Relaxed surfaces of NiBeF6 (P-1)

Miller indices refer to the conventional cell with roughly a = 4.7 Å, b = 5.8 Å, c = 6.1 Å, alpha = 84.3°, beta = 97.4°, gamma = 97.4°. A slab's termination, or an adsorbate's site, needn't be the most stable one. Unless it was free, the lattice is the bulk crystal's, which may come from another functional.

A (11-1) slab (8 Be, 48 F and 8 Ni atoms), relaxed in r2SCAN+rVV10:
64
Lattice="7.1736 0 0 2.6427 7.3842 0 0 0 26.7833" pbc="T T F"
F 6.269 5.337 6.871
F 1.989 0.404 7.253
F 1.088 1.47 7.283
F 8.902 6.674 7.578
F 4.592 3.259 7.727
Be 5.353 4.629 7.805
F 1.972 4.174 8.032
Ni 7.883 5.494 8.223
F 4.246 5.307 8.694
F 6.652 4.209 8.846
F 6.686 6.791 9.013
Ni 3.479 3.683 9.165
F 3.142 1.854 9.534
F 0.69 0.261 9.922
Be 4.035 0.608 9.993
F 5.527 1.055 10.052
Be 6.406 3.8 10.347
F 4.938 3.468 10.422
F 2.486 4.269 10.438
F 7.444 2.642 10.496
Ni 6.997 1.057 11.163
F 6.922 4.983 11.189
F 3.727 0.11 11.523
F 4.551 5.82 11.493
F 9.153 6.852 11.818
F 1.196 1.083 12.171
Ni 5.968 5.975 12.429
F 6.025 2 12.462
F 3.135 2.666 13.141
F 7.943 3.44 13.313
F 5.588 4.413 13.265
Be 8.985 6.402 13.3
Be 6.454 3.101 13.484
F 2.678 5.091 13.519
F 7.497 6.064 13.471
F 5.13 6.838 13.643
F 6.772 0.119 14.321
Ni 2.298 3.529 14.354
F 4.427 1.036 14.612
F 6.287 2.651 14.966
F 1.896 2.01 15.26
F 3.714 3.684 15.29
Ni 5.8 1.063 15.62
F 8.518 4.521 15.594
F 5.78 5.235 16.346
F 7.995 6.862 16.287
Be 9.034 5.703 16.436
F 3.328 6.036 16.362
F 7.269 1.064 16.731
Be 1.588 1.511 16.791
F 4.933 1.858 16.861
F 2.481 0.266 17.249
Ni 4.787 5.821 17.619
F 1.58 2.713 17.771
F 8.787 5.295 17.938
F 4.02 4.197 18.09
Ni 7.556 4.009 18.56
F 6.294 5.329 18.751
Be 2.913 4.875 18.978
F 3.674 6.244 19.057
F 6.537 2.83 19.205
F 4.536 0.649 19.5
F 3.634 1.715 19.53
F 1.997 4.167 19.912
